Relaxed point defects in Al2SbAs (I-42d)

Each is one defect in a periodic cell, named by the atoms that it adds and removes. Nearby atoms may have rearranged, and its site needn't be the most stable one. Unless it was free, the lattice is the bulk crystal's, which may come from another functional.

Cr in place of one Al atom (Al23As12CrSb12, charge +3), relaxed in r2SCAN+rVV10:
48
Lattice="2.9571 -8.8713 -5.8919 2.9571 8.8713 -5.8919 8.8713 -2.9571 5.8919" pbc="T T T"
Sb 5.94 -2.969 -8.842
Al 4.393 -4.584 -7.403
Al 7.361 -1.311 -7.356
Al 4.401 1.277 -7.365
Sb 8.839 -2.979 -5.919
Sb 2.966 -2.948 -5.898
As 5.913 0.018 -5.896
As 11.827 -0.013 -5.869
Sb 8.859 2.938 -5.855
Sb 2.982 2.977 -5.93
As 5.929 5.885 -5.881
Sb 3.042 -8.805 -5.766
As 5.774 -6.005 -5.817
Cr 4.602 -7.413 -4.383
Al 13.107 -4.491 -4.37
Al 7.2 -4.441 -4.393
Al 4.591 -1.459 -4.429
Al 10.462 -1.488 -4.422
Al 7.2 1.476 -4.391
Al 4.605 4.413 -4.42
Sb 3.033 -5.985 -3.051
As 5.886 -8.829 -3.004
Sb 8.883 -5.902 -2.965
As 11.813 -2.961 -2.973
As 5.907 -2.934 -2.956
Sb 2.937 0.012 -2.965
Sb 8.869 0.01 -2.957
As 5.889 2.958 -2.924
As 11.828 2.982 -2.914
Sb 8.882 5.903 -2.909
Al 10.348 -10.14 -1.489
Al 7.408 -7.508 -1.462
Al 4.498 -4.252 -1.461
Al 10.33 -4.262 -1.473
Al 1.55 -1.655 -1.475
Al 7.405 -1.628 -1.489
Al 4.43 1.603 -1.489
Al 10.344 1.633 -1.484
Al 7.376 4.268 -1.471
As 8.869 -2.946 -0.008
Sb 5.935 0.02 -0.016
As 8.885 2.965 -0.022
Al 10.155 -7.329 1.437
Al 4.324 -1.477 1.425
Al 10.207 -1.472 1.431
Al 7.569 -4.413 1.462
Al 7.565 1.492 1.469
As 8.884 -0.015 2.918

Cr in place of one Al atom (Al23As12CrSb12, charge +1, atomic moments summing to 2.2 μB), loosely relaxed in r2SCAN+rVV10:
48
Lattice="2.9571 -8.8713 -5.8919 2.9571 8.8713 -5.8919 8.8713 -2.9571 5.8919" pbc="T T T"
Sb 5.923 -2.973 -8.839
As 8.866 -0.04 -8.82
Al 4.398 -4.588 -7.389
Al 4.42 1.296 -7.375
Al 7.366 -1.345 -7.341
As 5.879 -5.924 -5.903
Sb 8.867 -2.98 -5.89
As 5.909 0.006 -5.896
As 11.819 -0.003 -5.886
Sb 2.967 2.963 -5.913
Sb 8.867 2.962 -5.885
As 5.917 5.897 -5.894
Sb 2.992 -8.825 -5.831
Cr 4.663 -7.38 -4.373
Al 7.213 -4.442 -4.404
Al 13.141 -4.442 -4.397
Al 4.587 -1.476 -4.427
Al 10.49 -1.48 -4.415
Al 7.235 1.477 -4.42
Al 4.598 4.422 -4.423
Sb 2.942 -5.92 -2.986
Sb 8.87 -5.92 -2.952
As 11.814 -2.966 -2.955
As 5.911 -2.944 -2.955
Sb 2.955 0.003 -2.96
Sb 8.871 0.006 -2.95
As 5.916 2.955 -2.949
Sb 8.885 5.914 -2.921
Al 10.353 -10.16 -1.469
Al 7.387 -7.542 -1.471
Al 4.452 -4.278 -1.49
Al 10.329 -4.269 -1.48
Al 1.508 -1.622 -1.458
Al 7.395 -1.631 -1.481
Al 4.434 1.631 -1.493
Al 10.349 1.638 -1.478
Al 7.39 4.272 -1.475
Sb 11.823 -5.903 -0.019
As 8.865 -2.951 -0.009
Sb 5.917 0.009 -0.014
As 8.883 2.966 -0.007
Al 10.164 -7.353 1.446
Al 4.296 -1.486 1.445
Al 7.556 -4.425 1.464
Al 10.199 -1.482 1.452
Al 7.552 1.488 1.463
As 8.871 -0.009 2.923
As 8.87 -5.887 2.97

Cr in place of one Al atom (Al23As12CrSb12, charge -1, atomic moments summing to 3.2 μB), loosely relaxed in r2SCAN+rVV10:
48
Lattice="2.9571 -8.8713 -5.8919 2.9571 8.8713 -5.8919 8.8713 -2.9571 5.8919" pbc="T T T"
Sb 5.91 -2.92 -8.89
As 8.848 -0.081 -8.695
Al 4.417 -4.532 -7.449
Al 4.478 1.322 -7.393
Al 7.388 -1.403 -7.29
As 5.881 -5.809 -5.997
Sb 3.022 -8.821 -5.867
As 5.91 -0.016 -5.879
As 11.867 -0.022 -5.864
Sb 2.97 2.944 -5.916
Sb 8.893 -3.007 -5.835
Al 13.172 -4.389 -4.485
Cr 4.823 -7.377 -4.386
Al 7.186 -4.462 -4.423
Al 4.562 -1.474 -4.417
Al 10.526 -1.486 -4.404
Al 7.245 1.479 -4.431
Al 4.588 4.444 -4.433
Sb 3.035 -5.931 -2.956
As 5.919 2.96 -2.972
Sb 8.822 -5.944 -2.936
As 5.89 -2.955 -2.95
As 11.84 -2.971 -2.946
Sb 2.924 0 -2.949
Sb 8.864 -0.009 -2.944
Al 10.386 -10.21 -1.463
Al 4.41 -4.268 -1.461
Al 10.319 -4.276 -1.493
Al 1.431 -1.63 -1.46
Al 7.347 -1.622 -1.47
Al 10.352 1.632 -1.481
Al 4.391 1.689 -1.504
Al 7.395 4.279 -1.486
Al 7.392 -7.608 -1.425
Sb 5.922 -5.906 -0.006
Sb 11.809 -5.903 -0.025
As 2.943 -2.939 0.002
As 8.845 -2.948 -0.016
Sb 5.847 0.026 -0.01
As 8.87 2.954 -0.014
Al 10.243 -7.421 1.494
Al 7.551 -4.441 1.474
Al 4.228 -1.46 1.514
Al 10.18 -1.47 1.455
Al 7.514 1.491 1.45
As 8.877 -5.934 2.928
Sb 5.923 -2.945 2.942
As 8.844 0.015 2.909

Cr in place of one Al atom (Al23As12CrSb12, charge -3), loosely relaxed in r2SCAN+rVV10:
48
Lattice="2.9571 -8.8713 -5.8919 2.9571 8.8713 -5.8919 8.8713 -2.9571 5.8919" pbc="T T T"
Sb 5.886 -2.907 -8.844
Al 4.437 -4.581 -7.373
Al 7.443 -1.302 -7.372
Al 4.487 1.373 -7.38
As 5.996 -5.854 -6.005
Sb 2.954 -2.987 -5.86
As 5.915 -0.016 -5.896
Sb 8.867 -2.991 -5.85
As 11.86 -0.009 -5.85
Sb 3.071 -8.734 -5.733
Cr 4.765 -7.24 -4.534
Al 13.156 -4.362 -4.471
Al 7.264 1.487 -4.46
Al 7.199 -4.494 -4.364
Al 4.595 -1.483 -4.411
Al 10.53 -1.505 -4.402
Al 4.575 4.486 -4.407
As 5.778 -8.729 -2.983
Sb 3.103 -6.036 -3.018
As 5.945 2.973 -3.001
Sb 8.874 -5.935 -2.899
As 5.907 -2.957 -2.919
As 11.835 -2.962 -2.905
Sb 2.956 -0.012 -2.935
Sb 8.87 -0.001 -2.943
As 11.829 2.975 -2.92
Al 7.387 -7.644 -1.471
Al 4.366 -4.292 -1.481
Al 4.481 1.651 -1.515
Al 10.336 1.655 -1.459
Al 7.388 4.291 -1.468
Al 10.397 -10.22 -1.404
Al 10.361 -4.295 -1.435
Al 1.424 -1.582 -1.39
Al 7.378 -1.63 -1.442
Sb 5.95 -5.903 -0.028
As 8.866 -2.961 0.019
As 2.957 -2.923 0.02
Sb 5.887 -0.003 0.015
Sb 11.82 0.02 0.002
As 8.852 2.963 0.001
Al 7.527 -4.432 1.513
Al 10.192 -1.465 1.487
Al 7.54 1.484 1.478
Al 10.241 -7.444 1.589
Al 4.196 -1.403 1.566
As 8.855 0.002 2.948
Sb 5.906 -2.915 2.965

Cr in place of one Al atom (Al23As12CrSb12, charge -2, atomic moments summing to 3.6 μB), loosely relaxed in r2SCAN+rVV10:
48
Lattice="2.9571 -8.8713 -5.8919 2.9571 8.8713 -5.8919 8.8713 -2.9571 5.8919" pbc="T T T"
Sb 5.908 -2.908 -8.875
As 8.903 -0.063 -8.739
Al 4.459 -4.56 -7.408
Al 4.454 1.35 -7.378
Al 7.425 -1.35 -7.333
As 5.938 -5.846 -5.994
Sb 2.975 -8.809 -5.861
As 5.91 -0.01 -5.893
Sb 8.889 -2.986 -5.845
Al 13.157 -4.391 -4.487
Al 7.258 1.484 -4.454
Cr 4.762 -7.376 -4.403
Al 7.2 -4.478 -4.439
Al 4.572 -1.473 -4.418
Al 10.534 -1.484 -4.414
Al 4.583 4.458 -4.43
Sb 2.979 -5.94 -2.96
As 5.893 -2.972 -2.954
Sb 8.867 -0.009 -2.951
As 5.938 2.964 -2.995
As 11.819 2.955 -2.953
Sb 8.84 -5.944 -2.939
As 11.834 -2.967 -2.936
Sb 2.939 0.002 -2.932
Al 10.357 -10.221 -1.464
Al 4.376 -4.287 -1.485
Al 10.334 -4.289 -1.485
Al 7.356 -1.634 -1.475
Al 10.34 1.64 -1.475
Al 4.429 1.695 -1.499
Al 7.392 4.286 -1.488
Al 7.408 -7.624 -1.446
Al 1.412 -1.603 -1.435
As 8.916 -8.877 0.038
Sb 5.929 -5.912 -0.042
Sb 11.815 -5.92 -0.008
As 8.856 -2.956 -0.01
As 2.939 -2.93 -0.001
Sb 5.864 0.003 -0.011
Sb 11.811 -0.004 0.002
As 8.849 2.948 -0.008
Al 10.225 -7.412 1.535
Al 7.541 -4.45 1.468
Al 4.233 -1.462 1.516
Al 10.173 -1.474 1.483
Al 7.519 1.47 1.458
Sb 5.918 -2.958 2.921
As 8.848 0.014 2.939

Cr in place of one Al atom (Al23As12CrSb12, atomic moments summing to 2.7 μB), relaxed in r2SCAN+rVV10:
48
Lattice="2.9571 -8.8713 -5.8919 2.9571 8.8713 -5.8919 8.8713 -2.9571 5.8919" pbc="T T T"
Sb 5.918 -2.93 -8.883
Sb 5.928 2.902 -8.877
As 8.821 -0.094 -8.741
Al 4.412 -4.534 -7.447
Al 4.444 1.291 -7.372
Al 7.372 -1.402 -7.29
As 5.865 -5.846 -5.994
Sb 8.882 -3.01 -5.851
As 5.907 -0.017 -5.875
As 11.828 -0.011 -5.87
Sb 2.97 2.95 -5.912
Sb 3.012 -8.779 -5.832
Cr 4.791 -7.369 -4.386
Al 7.197 -4.466 -4.424
Al 13.165 -4.39 -4.437
Al 4.568 -1.484 -4.418
Al 10.5 -1.488 -4.399
Al 7.239 1.475 -4.425
Al 4.594 4.438 -4.432
As 5.9 -2.961 -2.958
Sb 2.946 0.01 -2.954
As 5.925 2.967 -2.966
Sb 8.83 -5.947 -2.944
As 11.813 -2.973 -2.94
Sb 8.864 0 -2.938
Al 10.376 -10.156 -1.461
Al 7.375 -7.597 -1.456
Al 4.436 -4.298 -1.492
Al 10.309 -4.284 -1.485
Al 7.362 -1.631 -1.473
Al 10.357 1.637 -1.476
Al 4.419 1.674 -1.503
Al 7.4 4.28 -1.48
Al 1.488 -1.606 -1.444
Sb 5.922 -5.918 -0.001
Sb 11.81 -5.905 -0.027
As 2.964 -2.966 -0.009
As 8.85 -2.95 -0.012
Sb 5.879 0.024 -0.014
As 8.892 2.975 -0.011
Al 7.536 1.501 1.449
Al 10.206 -7.392 1.47
Al 7.554 -4.432 1.473
Al 4.265 -1.474 1.486
Al 10.187 -1.474 1.454
As 8.856 0.017 2.906
As 8.885 -5.898 2.962
Sb 5.938 -2.942 2.966
